Relaxed structures from a DFT study of an O vacancy holding one H in amorphous InGaZnO4 of low density (5.53 g/cm³)

They can include metastable forms and reference structures, such as a clean host or a free molecule. Learned potentials proposed many of the starting structures, and made any amorphous part.

A periodic cell (Ga24HIn24O95Zn24, charge -1), relaxed in r2SCAN:
168
Lattice="13.0894 0 0 0 13.0894 0 0 0 13.0894" pbc="T T T"
In 1.133 0.262 0.097
Ga 9.459 2.524 0.144
Ga 4.05 0.837 0.232
O 7.672 2.358 0.17
Zn 3.654 4.137 0.249
O 9.717 6.955 0.24
O 8.017 9.587 0.17
O 9.735 4.371 0.294
In 9.764 10.81 0.345
O 11.636 12.03 0.344
In 13.008 10.312 0.533
O 1.8 3.642 0.738
O 4.667 2.491 0.822
O 12.956 6.181 0.845
Zn 11.431 7.617 0.796
O 4.281 10.524 0.888
O 5.334 8.01 0.953
Zn 5.818 11.721 1.101
O 1.5 8.921 1.269
Ga 6.445 2.163 1.415
O 2.933 0.064 1.502
O 11.241 9.489 1.523
Zn 2.583 11.036 1.484
O 0.126 1.157 1.642
O 10.376 1.85 1.579
Zn 7.237 8.634 1.583
O 4.198 5.258 1.93
In 9.259 5.702 1.973
Ga 5.552 6.493 2.008
O 9.308 12.044 1.986
O 6.1 0.425 2.063
Ga 1.032 2.676 2.125
O 7.393 6.67 2.085
O 0.798 11.464 2.085
In 11.239 0.022 2.22
O 6.561 10.458 2.406
Zn 4.708 9.331 2.457
O 12.691 3.713 2.704
O 6.171 3.214 2.945
Zn 4.168 3.462 2.902
In 12.83 5.777 2.901
O 10.899 6.886 2.877
Ga 11.017 2.9 2.957
Ga 8.071 11.316 3.1
Zn 1.64 8.626 3.179
Zn 2.701 0.437 3.425
O 2.411 2.399 3.362
O 9.843 4.226 3.397
O 3.093 9.915 3.367
O 1.497 6.729 3.484
O 4.851 7.453 3.561
In 11.078 9.691 3.576
O 8.964 9.821 3.657
Ga 5.892 0.228 3.845
Zn 3.285 6.12 3.752
Ga 0.373 11.4 3.834
O 11.656 11.694 3.779
O 11.323 1.383 3.984
O 0.298 9.593 4.429
O 7.445 12.479 4.386
O 4.271 12.739 4.366
O 3.775 4.344 4.637
Ga 6.625 3.23 4.716
O 1.654 12.323 4.721
Ga 10.824 6.786 4.806
O 12.365 5.85 4.971
O 7.422 7.711 5.005
Ga 5.649 8.123 5.108
In 3.541 10.883 5.123
O 5.881 1.571 5.221
O 8.268 2.521 5.162
Zn 2.33 3.158 5.338
O 10.566 8.555 5.29
Ga 8.7 8.974 5.267
O 5.383 9.907 5.398
O 9.351 6.029 5.509
In 9.551 4.031 5.664
O 6.29 4.74 5.662
Zn 1.068 6.211 5.711
Ga 11.365 1.301 5.818
O 2.978 6.57 5.808
In 7.986 0.62 6
Ga 4.471 5.329 6.136
O 11.259 3.125 6.193
Ga 0.757 9.533 6.297
O 2.667 1.585 6.367
O 9.941 0.33 6.509
O 1.231 4.297 6.482
In 4.52 0.769 6.614
In 7.482 6.229 6.603
O 5.347 7.049 6.622
O 2.614 9.56 6.576
O 8.213 9.949 6.69
O 0.391 7.823 6.803
In 1.399 12.972 6.765
O 12.783 0.987 6.898
Zn 6.438 10.6 6.913
O 0.027 11.055 7.042
O 3.434 12.083 6.953
O 6.466 12.633 7.128
Zn 3.466 7.835 7.167
In 12.55 4.03 7.538
O 8.608 4.485 7.632
O 4.039 4.537 7.693
O 11.482 5.844 7.915
Ga 12.295 7.47 8.108
O 8.33 7.277 8.164
Zn 2.218 4.343 8.348
Zn 8.964 9.123 8.281
O 5.286 9.651 8.326
Zn 9.657 0.217 8.443
O 11.068 8.836 8.518
In 3.524 10.73 8.493
In 11.569 11.027 8.477
O 5.042 1.41 8.639
O 8.098 1.399 8.586
O 9.455 11.206 8.705
Ga 6.572 0.381 8.833
H 3.058 7.559 8.784
In 9.65 5.887 8.909
O 1.421 0.102 8.953
Zn 12.801 1.1 8.971
O 11.915 2.789 9.109
Zn 8.085 3.315 9.111
Zn 4.833 3.435 9.054
O 11.282 13.03 9.358
O 1.884 10.098 9.464
O 3.007 3.113 9.7
O 6.457 4.08 9.849
O 0.126 7.414 9.764
Zn 1.884 8.255 9.774
In 3.029 1.121 9.948
Ga 5.87 8.815 9.872
O 3.782 12.211 10.038
Zn 0.647 5.335 10.051
O 7.69 9.134 10.09
O 6.721 12.176 10.1
O 5.265 7.068 10.329
O 9.592 4.276 10.392
O 12.33 10.685 10.389
In 8.513 11.073 10.546
In 1.072 11.673 10.546
Ga 11.22 3.324 10.703
O 10.18 6.93 10.711
In 11.611 8.671 10.682
Ga 6.227 5.497 10.962
Ga 5.197 11.781 11.115
O 5.229 9.943 11.208
O 0.107 0.409 11.336
O 12.415 4.557 11.345
Ga 3.635 6.479 11.277
O 9.993 9.694 11.539
In 11.18 13.042 11.528
O 1.893 5.785 11.677
O 7.737 6.166 11.699
O 2.934 8.148 11.691
O 10.532 1.997 11.785
In 8.571 8.143 11.837
Ga 9.544 5.529 11.942
O 2.778 1.075 12.035
O 4.681 5.17 12.016
O 9.268 12.33 11.953
O 12.631 8.524 12.472
O 1.478 11.33 12.575
O 5.362 12.794 12.624
Zn 4.331 9.107 12.702
Zn 0.472 4.563 12.837
In 1.284 7.453 12.945

A periodic cell (Ga24HIn24O95Zn24, charge -1), relaxed in HSE06:
168
Lattice="13.0894 0 0 0 13.0894 0 0 0 13.0894" pbc="T T T"
In 1.126 0.254 0.095
Ga 9.451 2.521 0.148
Ga 4.034 0.834 0.22
O 7.674 2.33 0.197
O 9.72 6.939 0.222
O 8.056 9.558 0.171
Zn 3.674 4.138 0.252
O 9.698 4.367 0.28
In 9.762 10.81 0.336
O 11.619 12.027 0.348
In 12.99 10.315 0.553
O 1.811 3.64 0.734
O 4.668 2.479 0.799
Zn 11.42 7.614 0.814
O 12.98 6.2 0.852
O 4.269 10.525 0.902
O 5.338 8.015 0.97
Zn 5.79 11.732 1.112
O 1.478 8.935 1.273
Ga 6.428 2.148 1.418
O 2.925 0.062 1.494
O 11.234 9.491 1.546
Zn 2.563 11.027 1.477
O 0.133 1.159 1.629
O 10.393 1.85 1.569
Zn 7.232 8.627 1.568
O 4.217 5.254 1.933
In 9.251 5.678 1.952
Ga 5.558 6.496 2.018
O 9.316 12.036 1.98
O 6.085 0.42 2.074
Ga 1.038 2.676 2.113
O 7.397 6.65 2.076
O 0.785 11.464 2.095
In 11.235 0.026 2.215
O 6.569 10.458 2.393
Zn 4.701 9.335 2.464
O 12.697 3.718 2.686
O 10.891 6.828 2.838
Ga 11.026 2.903 2.946
Zn 4.162 3.475 2.92
In 12.847 5.774 2.893
O 6.153 3.182 2.959
Ga 8.063 11.33 3.087
Zn 1.622 8.635 3.183
Zn 2.7 0.432 3.422
O 2.408 2.398 3.358
O 9.83 4.204 3.385
O 3.09 9.91 3.385
O 1.502 6.732 3.475
O 4.862 7.448 3.569
In 11.054 9.74 3.583
O 8.959 9.864 3.689
Zn 3.288 6.132 3.769
Ga 0.375 11.405 3.842
O 11.662 11.715 3.777
Ga 5.878 0.23 3.853
O 11.328 1.394 3.98
O 0.291 9.609 4.441
O 7.444 12.496 4.368
O 4.266 12.72 4.359
Ga 6.609 3.221 4.727
O 3.769 4.352 4.65
O 1.648 12.324 4.734
Ga 10.807 6.767 4.758
O 12.364 5.871 4.942
O 7.428 7.704 5.008
Ga 5.657 8.114 5.114
In 3.544 10.877 5.131
O 5.864 1.563 5.226
O 8.248 2.522 5.183
O 10.555 8.536 5.234
Zn 2.326 3.152 5.345
Ga 8.699 8.971 5.265
O 5.377 9.893 5.408
O 9.356 6.003 5.497
In 9.551 4.012 5.663
O 6.285 4.735 5.667
Zn 1.06 6.207 5.722
Ga 11.372 1.308 5.811
O 2.974 6.571 5.818
In 7.993 0.612 5.98
Ga 4.466 5.332 6.149
O 11.257 3.125 6.211
Ga 0.755 9.537 6.301
O 2.675 1.571 6.363
O 9.938 0.348 6.495
O 1.207 4.287 6.468
In 4.523 0.77 6.626
In 7.492 6.213 6.589
O 5.351 7.042 6.618
O 2.608 9.573 6.586
O 8.212 9.916 6.701
O 0.387 7.83 6.812
In 1.408 12.974 6.769
O 12.782 0.962 6.89
Zn 6.446 10.594 6.915
O 3.442 12.086 6.949
O 0.02 11.044 7.061
O 6.498 12.635 7.121
Zn 3.459 7.842 7.168
In 12.551 4.035 7.551
O 8.618 4.48 7.626
O 4.036 4.54 7.699
O 11.486 5.842 7.929
Ga 12.293 7.47 8.113
O 8.325 7.243 8.155
Zn 8.966 9.087 8.283
O 5.285 9.673 8.345
Zn 9.67 0.215 8.429
Zn 2.218 4.335 8.354
O 11.056 8.823 8.514
In 3.541 10.765 8.504
In 11.56 11.01 8.475
O 5.081 1.419 8.604
O 8.119 1.402 8.606
O 9.465 11.209 8.69
Ga 6.597 0.386 8.822
H 3.053 7.551 8.806
In 9.653 5.877 8.899
O 1.422 0.089 8.963
Zn 12.785 1.082 8.955
Zn 4.84 3.424 9.043
O 11.935 2.79 9.12
Zn 8.08 3.319 9.111
O 11.28 13.011 9.374
O 1.945 10.133 9.518
O 3.024 3.081 9.695
O 6.455 4.098 9.847
O 0.118 7.44 9.768
Zn 1.873 8.287 9.779
Ga 5.874 8.833 9.882
In 3.018 1.109 9.955
O 3.86 12.258 9.999
Zn 0.633 5.342 10.064
O 7.698 9.136 10.088
O 6.763 12.193 10.1
O 5.259 7.092 10.339
O 12.344 10.639 10.35
O 9.604 4.284 10.387
In 8.538 11.069 10.522
In 1.032 11.669 10.554
Ga 11.226 3.328 10.706
O 10.173 6.931 10.696
In 11.606 8.66 10.685
Ga 6.219 5.516 10.952
Ga 5.238 11.804 11.104
O 5.256 9.969 11.218
Ga 3.632 6.502 11.291
O 0.087 0.387 11.35
O 12.414 4.548 11.364
O 9.997 9.695 11.525
In 11.162 13.066 11.54
O 1.888 5.824 11.685
O 7.733 6.181 11.682
O 2.938 8.161 11.718
O 10.522 2.005 11.784
In 8.59 8.141 11.824
Ga 9.53 5.53 11.929
O 9.277 12.31 11.941
O 2.758 1.049 12.029
O 4.677 5.189 12.008
O 12.614 8.538 12.482
O 1.441 11.331 12.579
O 5.352 12.798 12.623
Zn 4.348 9.126 12.702
Zn 0.487 4.587 12.846
In 1.272 7.485 12.942

A periodic cell (Ga24HIn24O95Zn24, charge +1), relaxed in r2SCAN:
168
Lattice="13.0894 0 0 0 13.0894 0 0 0 13.0894" pbc="T T T"
Ga 9.47 2.534 0.045
In 1.31 7.382 0.037
In 1.123 0.238 0.11
O 7.684 2.358 0.111
O 7.955 9.599 0.136
Ga 4.04 0.795 0.179
O 9.755 4.377 0.239
O 9.734 6.974 0.225
Zn 3.627 4.051 0.279
In 9.726 10.816 0.316
O 11.6 12.012 0.313
In 13.005 10.311 0.494
O 4.676 2.424 0.778
O 1.776 3.581 0.763
Zn 11.456 7.599 0.798
O 12.947 6.134 0.921
O 5.318 7.985 0.926
O 4.298 10.529 0.91
Zn 5.858 11.7 1.093
O 1.488 8.915 1.336
Ga 6.459 2.128 1.354
O 2.938 0.055 1.482
O 10.41 1.866 1.471
O 11.247 9.471 1.465
Zn 2.595 11.025 1.497
Zn 7.237 8.614 1.57
O 0.131 1.111 1.683
O 4.154 5.267 1.934
In 9.279 5.717 1.924
Ga 5.551 6.461 1.965
O 7.391 6.654 2.037
O 0.806 11.46 2.042
O 9.258 12.066 1.955
O 6.216 0.385 2.07
In 11.205 0.02 2.166
Ga 1.019 2.631 2.163
O 6.57 10.416 2.431
Zn 4.715 9.316 2.459
O 12.688 3.678 2.748
Ga 10.98 2.891 2.891
O 6.135 3.21 2.858
Zn 4.155 3.474 2.898
O 10.982 6.862 2.919
In 12.864 5.727 2.982
Ga 8.089 11.286 3.095
Zn 1.638 8.646 3.243
O 9.832 4.244 3.338
Zn 2.722 0.437 3.394
O 2.43 2.404 3.381
O 3.109 9.915 3.371
O 4.886 7.446 3.541
In 11.151 9.687 3.526
O 1.502 6.74 3.615
O 9.041 9.812 3.61
O 11.656 11.711 3.728
Ga 5.907 0.21 3.832
Zn 3.32 6.151 3.761
Ga 0.373 11.451 3.791
O 11.229 1.366 3.915
O 0.291 9.639 4.411
O 4.283 12.739 4.359
O 7.373 12.315 4.506
Ga 6.613 3.23 4.608
O 3.777 4.397 4.634
O 1.658 12.354 4.692
Ga 10.931 6.787 4.84
O 7.55 7.695 4.903
O 8.27 2.497 4.981
Ga 5.793 8.115 5.02
O 12.416 5.748 5.098
In 3.523 10.905 5.117
O 5.883 1.583 5.175
Ga 8.832 8.939 5.216
Zn 2.373 3.171 5.325
O 10.681 8.564 5.27
O 5.363 9.859 5.427
In 9.462 4.041 5.546
O 6.39 4.755 5.538
O 9.48 6.048 5.589
Ga 11.312 1.237 5.734
Zn 1.167 6.29 5.758
In 7.983 0.725 5.99
O 3.072 6.605 5.977
O 11.103 3.053 6.132
Ga 4.584 5.337 6.11
Zn 6.733 10.972 6.19
Ga 0.722 9.579 6.286
O 2.665 1.63 6.406
O 9.911 0.269 6.461
O 1.274 4.298 6.546
O 5.519 7.015 6.53
O 2.57 9.616 6.541
In 4.516 0.803 6.6
In 7.561 6.24 6.566
O 8.277 9.975 6.574
In 1.388 12.998 6.733
O 12.783 1.056 6.777
O 0.381 7.858 6.779
O 3.435 12.11 6.948
Zn 3.769 8.037 7.03
O 0 11.106 7.028
O 6.464 12.71 7.066
In 12.447 4.08 7.234
O 4.229 4.374 7.583
O 8.616 4.495 7.598
O 11.644 5.844 8.061
O 8.435 7.322 8.093
Ga 12.363 7.533 8.146
Zn 2.404 4.173 8.185
Zn 8.897 9.188 8.244
Zn 9.619 0.156 8.401
O 8.088 1.397 8.517
O 11.109 8.861 8.539
O 4.635 9.068 8.454
In 3.407 10.728 8.469
In 11.568 11.031 8.49
O 5.026 1.373 8.651
O 9.432 11.178 8.72
Ga 6.57 0.372 8.814
Zn 12.756 1.188 8.821
O 1.375 0.165 8.915
H 1.449 5.378 8.931
In 9.706 5.907 8.856
O 12.181 2.999 9.047
Zn 8.126 3.327 9.1
Zn 4.913 3.382 9.077
O 11.286 13.087 9.28
O 1.71 10.148 9.413
O 3.042 3.126 9.679
O 0.14 7.491 9.836
In 3.013 1.123 9.915
O 6.499 4.011 9.915
Ga 5.721 8.698 9.889
O 7.545 9.097 10.044
O 6.656 12.127 10.036
O 3.717 12.181 10.01
O 9.642 4.287 10.316
Zn 0.543 5.527 10.264
O 5.189 6.942 10.391
Zn 1.625 8.592 10.38
O 12.239 10.762 10.462
In 8.425 11.035 10.54
In 1.003 11.777 10.527
Ga 11.275 3.344 10.611
O 10.168 6.939 10.691
In 11.542 8.698 10.712
Ga 6.218 5.407 11.036
Ga 5.142 11.763 11.084
O 5.153 9.927 11.168
O 0.078 0.447 11.37
O 12.389 4.588 11.401
Ga 3.638 6.422 11.408
O 9.901 9.671 11.515
In 11.159 13.022 11.471
O 10.538 2.012 11.662
O 7.739 6.137 11.691
O 1.901 5.767 11.815
O 2.922 8.127 11.765
In 8.494 8.124 11.814
Ga 9.572 5.536 11.9
O 9.242 12.319 11.898
O 2.761 1.042 11.995
O 4.689 5.1 12.113
O 12.72 8.495 12.428
O 1.473 11.308 12.527
O 5.362 12.752 12.601
Zn 4.358 9.127 12.722
Zn 0.426 4.5 12.911

A periodic cell (Ga24HIn24O95Zn24, charge +1), relaxed in HSE06:
168
Lattice="13.0894 0 0 0 13.0894 0 0 0 13.0894" pbc="T T T"
In 1.29 7.41 0.025
In 1.116 0.237 0.103
O 7.684 2.336 0.148
Ga 9.46 2.532 0.057
O 7.994 9.571 0.14
Ga 4.027 0.79 0.165
O 9.721 4.375 0.227
O 9.731 6.957 0.21
Zn 3.656 4.051 0.288
In 9.722 10.816 0.309
O 11.583 12.008 0.316
In 12.989 10.313 0.511
O 4.681 2.409 0.754
O 1.794 3.576 0.76
Zn 11.437 7.597 0.824
O 12.972 6.147 0.924
O 5.319 7.989 0.935
O 4.285 10.529 0.915
Zn 5.833 11.708 1.103
O 1.47 8.925 1.331
Ga 6.441 2.112 1.367
O 2.93 0.056 1.472
O 10.427 1.865 1.464
O 11.245 9.476 1.492
Zn 2.578 11.023 1.489
Zn 7.233 8.607 1.558
O 0.14 1.117 1.665
O 4.175 5.26 1.946
In 9.267 5.691 1.909
Ga 5.554 6.467 1.972
O 7.392 6.633 2.029
O 9.267 12.058 1.951
O 6.206 0.376 2.086
O 0.793 11.458 2.052
In 11.204 0.024 2.161
Ga 1.028 2.632 2.151
O 6.576 10.415 2.419
Zn 4.706 9.321 2.459
O 12.696 3.687 2.723
Ga 10.995 2.893 2.881
O 6.11 3.169 2.887
Zn 4.146 3.492 2.933
O 10.968 6.801 2.873
In 12.881 5.728 2.972
Ga 8.079 11.299 3.083
Zn 1.619 8.659 3.239
O 9.816 4.215 3.324
Zn 2.72 0.436 3.391
O 2.421 2.405 3.386
O 3.103 9.917 3.382
O 4.895 7.45 3.543
In 11.13 9.741 3.536
O 1.508 6.746 3.602
O 9.036 9.85 3.633
O 11.665 11.736 3.731
Ga 5.899 0.21 3.846
Zn 3.324 6.168 3.786
Ga 0.377 11.457 3.8
O 11.243 1.376 3.91
O 0.285 9.656 4.424
O 4.277 12.73 4.355
O 7.372 12.324 4.499
Ga 6.6 3.222 4.632
O 3.76 4.406 4.662
O 1.653 12.36 4.705
Ga 10.91 6.768 4.786
O 7.551 7.692 4.9
O 8.253 2.504 5.02
Ga 5.798 8.113 5.021
O 12.418 5.779 5.059
In 3.524 10.903 5.118
O 5.875 1.57 5.191
O 10.67 8.544 5.213
Ga 8.829 8.935 5.207
Zn 2.356 3.165 5.338
O 5.361 9.855 5.425
In 9.481 4.025 5.541
O 9.469 6.024 5.548
O 6.371 4.745 5.56
Ga 11.326 1.246 5.727
Zn 1.158 6.298 5.762
In 7.989 0.714 5.981
O 3.073 6.622 5.976
O 11.133 3.064 6.123
Ga 4.572 5.349 6.131
Zn 6.739 10.96 6.197
Ga 0.726 9.583 6.292
O 9.914 0.294 6.45
O 2.674 1.621 6.411
In 7.567 6.225 6.547
O 5.526 7.018 6.523
O 2.571 9.632 6.545
In 4.519 0.797 6.611
O 1.25 4.295 6.559
O 8.274 9.948 6.575
In 1.396 13.002 6.741
O 12.781 1.032 6.783
O 0.387 7.867 6.798
O 3.438 12.112 6.943
Zn 3.779 8.058 7.028
O 13.084 11.092 7.049
O 6.49 12.706 7.064
In 12.446 4.066 7.275
O 4.218 4.434 7.627
O 8.637 4.492 7.588
O 11.64 5.838 8.058
O 8.434 7.291 8.075
Ga 12.361 7.524 8.149
Zn 2.4 4.17 8.2
Zn 8.896 9.159 8.239
Zn 9.637 0.156 8.386
O 8.107 1.396 8.526
O 11.102 8.839 8.538
O 4.648 9.095 8.457
In 3.431 10.752 8.473
In 11.561 11.008 8.49
O 5.06 1.383 8.621
O 9.445 11.171 8.7
Ga 6.591 0.376 8.807
Zn 12.743 1.162 8.825
In 9.706 5.901 8.849
O 1.379 0.151 8.928
H 1.393 5.36 8.915
O 12.166 2.977 9.058
Zn 8.121 3.332 9.089
Zn 4.914 3.376 9.069
O 11.283 13.059 9.304
O 1.773 10.186 9.461
O 3.047 3.089 9.668
O 0.142 7.5 9.838
In 3.012 1.105 9.915
O 6.497 4.027 9.91
Ga 5.728 8.711 9.89
O 7.554 9.098 10.039
O 6.704 12.146 10.042
O 3.805 12.218 9.964
O 9.65 4.298 10.314
Zn 0.54 5.536 10.286
O 5.181 6.963 10.396
Zn 1.623 8.608 10.371
O 12.261 10.705 10.423
In 8.455 11.029 10.515
In 0.963 11.773 10.534
Ga 11.273 3.348 10.622
O 10.163 6.937 10.679
In 11.537 8.681 10.713
Ga 6.211 5.425 11.022
Ga 5.186 11.777 11.073
O 5.18 9.943 11.171
O 0.053 0.43 11.38
O 12.403 4.566 11.411
Ga 3.638 6.444 11.421
O 9.907 9.671 11.502
In 11.137 13.052 11.49
O 10.522 2.021 11.668
O 7.733 6.155 11.672
O 1.899 5.802 11.814
O 2.918 8.141 11.775
In 8.511 8.124 11.805
Ga 9.551 5.538 11.892
O 9.25 12.298 11.887
O 2.746 1.009 11.983
O 4.688 5.12 12.106
O 12.694 8.504 12.441
O 1.434 11.315 12.531
O 5.354 12.752 12.6
Zn 4.369 9.142 12.716
Zn 0.443 4.516 12.925

A periodic cell (Ga24HIn24O95Zn24, charge +1), relaxed in r2SCAN:
168
Lattice="13.0894 0 0 0 13.0894 0 0 0 13.0894" pbc="T T T"
In 1.131 0.233 0.071
O 7.696 2.219 0.138
Ga 9.47 2.48 0.114
Zn 3.664 4.187 0.086
Ga 4.048 0.87 0.214
O 9.796 6.922 0.217
O 8.058 9.55 0.216
O 9.652 4.332 0.274
O 11.635 12.031 0.337
In 9.75 10.824 0.352
In 12.995 10.313 0.557
O 1.858 3.693 0.749
O 4.674 2.528 0.784
Zn 11.5 7.612 0.777
O 4.307 10.532 0.873
O 13.053 6.24 0.977
O 5.522 8.079 1.107
Zn 5.813 11.757 1.114
Ga 6.455 2.144 1.375
O 1.423 8.955 1.404
Zn 2.582 10.98 1.433
O 2.95 0.071 1.473
O 11.234 9.481 1.497
O 0.151 1.183 1.599
O 10.431 1.87 1.558
Zn 7.394 8.661 1.729
O 4.266 5.304 1.841
In 9.333 5.686 1.939
O 9.309 12.074 2.01
O 6.129 0.433 2.115
Ga 1.074 2.677 2.073
Ga 5.673 6.508 2.058
O 0.826 11.524 2.072
In 11.247 0.03 2.2
O 7.503 6.656 2.192
O 6.573 10.522 2.446
Zn 4.771 9.406 2.472
Zn 4.174 3.48 2.775
O 12.779 3.714 2.764
Ga 11.086 2.895 2.942
O 6.151 3.248 2.865
O 10.983 6.885 2.908
In 12.887 5.781 2.986
Ga 8.097 11.333 3.13
O 2.473 2.406 3.324
Zn 1.658 8.677 3.283
Zn 2.714 0.394 3.367
O 9.934 4.243 3.384
Zn 3.286 6.104 3.421
O 3.149 9.928 3.395
In 11.103 9.691 3.546
O 4.824 7.386 3.6
O 8.962 9.764 3.588
O 1.548 6.766 3.793
Ga 0.377 11.45 3.816
O 11.654 11.699 3.756
Ga 5.893 0.207 3.882
O 11.385 1.382 3.977
O 0.318 9.656 4.447
O 4.258 12.774 4.433
O 7.388 12.361 4.533
Ga 6.646 3.209 4.606
O 3.648 4.54 4.581
O 1.638 12.396 4.724
Ga 10.873 6.78 4.806
O 8.292 2.486 4.995
O 7.431 7.735 5.016
Zn 2.264 3.191 5.134
O 12.366 5.749 5.065
Ga 5.664 8.128 5.068
O 5.871 1.606 5.205
Ga 8.77 8.94 5.235
In 3.515 10.903 5.161
O 10.623 8.556 5.27
O 5.372 9.903 5.401
O 6.38 4.772 5.469
O 9.397 6.064 5.527
In 9.471 4.056 5.554
Ga 11.34 1.244 5.805
Zn 1.044 6.302 5.765
In 7.992 0.723 6.036
Ga 4.596 5.208 6.069
O 11.034 3.029 6.26
Ga 0.753 9.584 6.319
Zn 6.701 10.936 6.317
O 2.628 1.731 6.435
O 9.932 0.257 6.483
O 5.304 6.947 6.5
In 4.495 0.826 6.616
O 1.204 4.208 6.553
In 7.503 6.23 6.567
O 2.61 9.532 6.569
O 8.304 10.007 6.604
O 2.794 6.42 6.727
O 0.251 7.886 6.735
In 1.341 12.995 6.77
O 12.799 1.137 6.899
O 0.015 11.12 7.044
O 3.389 12.134 6.975
O 6.429 12.712 7.086
O 4.282 4.047 7.402
In 12.424 3.969 7.365
Zn 3.811 7.98 7.433
H 2.611 5.89 7.516
O 8.555 4.499 7.575
Zn 2.48 3.313 7.755
O 11.558 5.798 8.024
Ga 12.151 7.547 8.03
O 8.362 7.301 8.094
Zn 8.891 9.178 8.269
Zn 9.605 0.241 8.438
O 4.926 9.305 8.376
In 11.512 11.116 8.437
O 8.035 1.423 8.481
O 10.99 8.924 8.494
In 3.433 10.738 8.5
O 4.968 1.334 8.706
O 9.41 11.296 8.719
Ga 6.539 0.369 8.836
O 1.432 0.071 8.937
In 9.619 5.881 8.885
Zn 12.865 1.158 9.068
Zn 8.039 3.342 9.085
O 12.3 3.009 9.232
Zn 4.823 3.433 9.165
O 11.273 0.07 9.299
O 1.806 9.945 9.434
O 2.921 3.034 9.569
Zn 1.977 8.057 9.605
O 0.017 7.515 9.663
O 6.443 4.072 9.886
Ga 5.868 8.792 9.886
In 3.037 1.042 9.981
O 7.698 9.15 10.034
O 3.688 12.098 10.132
O 6.664 12.158 10.082
O 5.359 7.064 10.244
O 9.587 4.233 10.307
O 12.237 10.807 10.381
In 1.085 11.585 10.531
Zn 13.052 5.877 10.594
In 8.466 11.077 10.559
Ga 11.206 3.305 10.686
O 10.215 6.907 10.677
In 11.591 8.781 10.673
Ga 3.428 6.518 10.885
Ga 6.173 5.537 10.966
Ga 5.176 11.747 11.161
O 0.132 0.375 11.289
O 5.336 9.931 11.258
O 9.954 9.69 11.537
In 11.198 12.98 11.476
O 12.089 4.629 11.634
O 10.541 1.955 11.735
O 4.463 5.154 11.724
O 1.6 5.831 11.684
O 7.752 6.139 11.692
In 8.563 8.117 11.845
Ga 9.593 5.5 11.919
O 9.271 12.325 11.945
O 2.767 1.127 12.034
O 3.141 7.963 12.051
O 12.687 8.516 12.432
O 1.468 11.296 12.569
O 5.363 12.826 12.623
Zn 4.529 9.02 12.77
Zn 0.474 4.618 12.916
In 1.392 7.506 13.041
